Relaxed surfaces of CuZn4Ni2 (I4/mmm)

Miller indices refer to the conventional cell with roughly a = 2.8 Å, c = 22.6 Å. A slab's termination, or an adsorbate's site, needn't be the most stable one. Unless it was free, the lattice is the bulk crystal's, which may come from another functional.

A (001) slab (1 Cu, 2 Ni and 4 Zn atoms), relaxed in r2SCAN:
7
Lattice="2.6959 0 0 0 2.6959 0 0 0 23.9541" pbc="T T F"
Zn 0 0 7.108
Ni 1.348 1.348 8.636
Zn 0 0 10.258
Cu 1.348 1.348 11.977
Zn 0 0 13.696
Ni 1.348 1.348 15.318
Zn 0 0 16.846

A (001) slab with H added as an adsorbate (5 Cu, 1 H, 10 Ni and 20 Zn atoms), relaxed in r2SCAN with the first 20 atoms held:
36
Lattice="2.6959 5.3919 0 -5.3919 2.6959 0 0 0 23.9541" pbc="T T F"
Zn 0 0 5.858
Zn -2.696 2.696 5.858
Zn 0 2.696 5.858
Zn -2.696 5.392 5.858
Zn 0 5.392 5.858
Ni -1.348 1.348 7.386
Ni -4.044 4.044 7.386
Ni -1.348 4.044 7.386
Ni 1.348 4.044 7.386
Ni -1.348 6.74 7.386
Zn 0 0 9.008
Zn -2.696 2.696 9.008
Zn 0 2.696 9.008
Zn -2.696 5.392 9.008
Zn 0 5.392 9.008
Cu -1.348 1.348 10.727
Cu -4.044 4.044 10.727
Cu -1.348 4.044 10.727
Cu 1.348 4.044 10.727
Cu -1.348 6.74 10.727
Zn 0 0 12.421
Zn -0.019 2.715 12.436
Zn -2.677 5.372 12.436
Zn -2.691 2.677 12.464
Zn -0.005 5.411 12.464
Ni 1.35 4.031 13.991
Ni -4.046 4.056 13.991
Ni -1.298 1.381 14.092
Ni -1.348 4.044 14.148
Ni -1.398 6.707 14.092
Zn 0 0 15.536
Zn -2.716 2.68 15.555
Zn 0.02 5.408 15.555
Zn 0.065 2.71 15.715
Zn -2.761 5.378 15.715
H 1.348 2.696 16.921

A (001) slab with H added as an adsorbate (5 Cu, 1 H, 10 Ni and 20 Zn atoms), relaxed in r2SCAN with the first 20 atoms held:
36
Lattice="2.6959 5.3919 0 -5.3919 2.6959 0 0 0 23.9541" pbc="T T F"
Zn 0 0 5.858
Zn -2.696 2.696 5.858
Zn 0 2.696 5.858
Zn -2.696 5.392 5.858
Zn 0 5.392 5.858
Ni -1.348 1.348 7.386
Ni -4.044 4.044 7.386
Ni -1.348 4.044 7.386
Ni 1.348 4.044 7.386
Ni -1.348 6.74 7.386
Zn 0 0 9.008
Zn -2.696 2.696 9.008
Zn 0 2.696 9.008
Zn -2.696 5.392 9.008
Zn 0 5.392 9.008
Cu -1.348 1.348 10.727
Cu -4.044 4.044 10.727
Cu -1.348 4.044 10.727
Cu 1.348 4.044 10.727
Cu -1.348 6.74 10.727
Zn -2.686 2.683 12.447
Zn 0.014 2.707 12.449
Zn -2.707 5.383 12.449
Zn -0.01 5.404 12.45
Zn 2.695 5.392 12.418
Ni -1.302 1.318 14.07
Ni -4.074 3.999 14.065
Ni -1.348 4.042 14.054
Ni 1.381 4.092 14.074
Ni -1.393 6.773 14.069
Zn -2.68 2.676 15.555
Zn 0.023 2.712 15.555
Zn -2.715 5.374 15.552
Zn -0.02 5.413 15.553
Zn 2.695 5.39 15.848
H -5.359 2.737 17.413

A (001) slab with S added as an adsorbate (5 Cu, 10 Ni, 1 S and 20 Zn atoms), relaxed in r2SCAN with the first 20 atoms held:
36
Lattice="2.6959 5.3919 0 -5.3919 2.6959 0 0 0 23.9541" pbc="T T F"
Zn 0 0 5.858
Zn -2.696 2.696 5.858
Zn 0 2.696 5.858
Zn -2.696 5.392 5.858
Zn 0 5.392 5.858
Ni -1.348 1.348 7.386
Ni -4.044 4.044 7.386
Ni -1.348 4.044 7.386
Ni 1.348 4.044 7.386
Ni -1.348 6.74 7.386
Zn 0 0 9.008
Zn -2.696 2.696 9.008
Zn 0 2.696 9.008
Zn -2.696 5.392 9.008
Zn 0 5.392 9.008
Cu -1.348 1.348 10.727
Cu -4.044 4.044 10.727
Cu -1.348 4.044 10.727
Cu 1.348 4.044 10.727
Cu -1.348 6.74 10.727
Zn -2.72 2.701 12.442
Zn -0.005 2.673 12.44
Zn -2.692 5.414 12.44
Zn 0.023 5.388 12.44
Zn 0 0 12.475
Ni -1.347 4.044 13.95
Ni -1.385 1.357 14.085
Ni 1.337 4.007 14.085
Ni -4.035 4.082 14.086
Ni -1.311 6.728 14.086
Zn 2.696 5.391 15.532
Zn -2.71 2.714 15.653
Zn -0.018 2.682 15.655
Zn -2.678 5.404 15.654
Zn 0.014 5.375 15.655
S -1.346 4.042 17.192

A (001) slab with S added as an adsorbate (5 Cu, 10 Ni, 1 S and 20 Zn atoms), relaxed in r2SCAN with the first 20 atoms held:
36
Lattice="2.6959 5.3919 0 -5.3919 2.6959 0 0 0 23.9541" pbc="T T F"
Zn 0 0 5.858
Zn -2.696 2.696 5.858
Zn 0 2.696 5.858
Zn -2.696 5.392 5.858
Zn 0 5.392 5.858
Ni -1.348 1.348 7.386
Ni -4.044 4.044 7.386
Ni -1.348 4.044 7.386
Ni 1.348 4.044 7.386
Ni -1.348 6.74 7.386
Zn 0 0 9.008
Zn -2.696 2.696 9.008
Zn 0 2.696 9.008
Zn -2.696 5.392 9.008
Zn 0 5.392 9.008
Cu -1.348 1.348 10.727
Cu -4.044 4.044 10.727
Cu -1.348 4.044 10.727
Cu 1.348 4.044 10.727
Cu -1.348 6.74 10.727
Zn -2.696 2.696 12.428
Zn 0.017 2.71 12.43
Zn 2.679 5.378 12.43
Zn -2.684 5.391 12.461
Zn -0.012 5.393 12.461
Ni -1.315 1.358 14.01
Ni -4.077 4.034 14.01
Ni -1.325 3.994 14.077
Ni 1.348 4.044 14.101
Ni -1.371 6.79 14.077
Zn -2.688 5.354 15.528
Zn -0.008 5.43 15.528
Zn -2.696 2.696 15.562
Zn 0.022 2.742 15.734
Zn -2.718 8.042 15.734
S 0 1.348 17.486
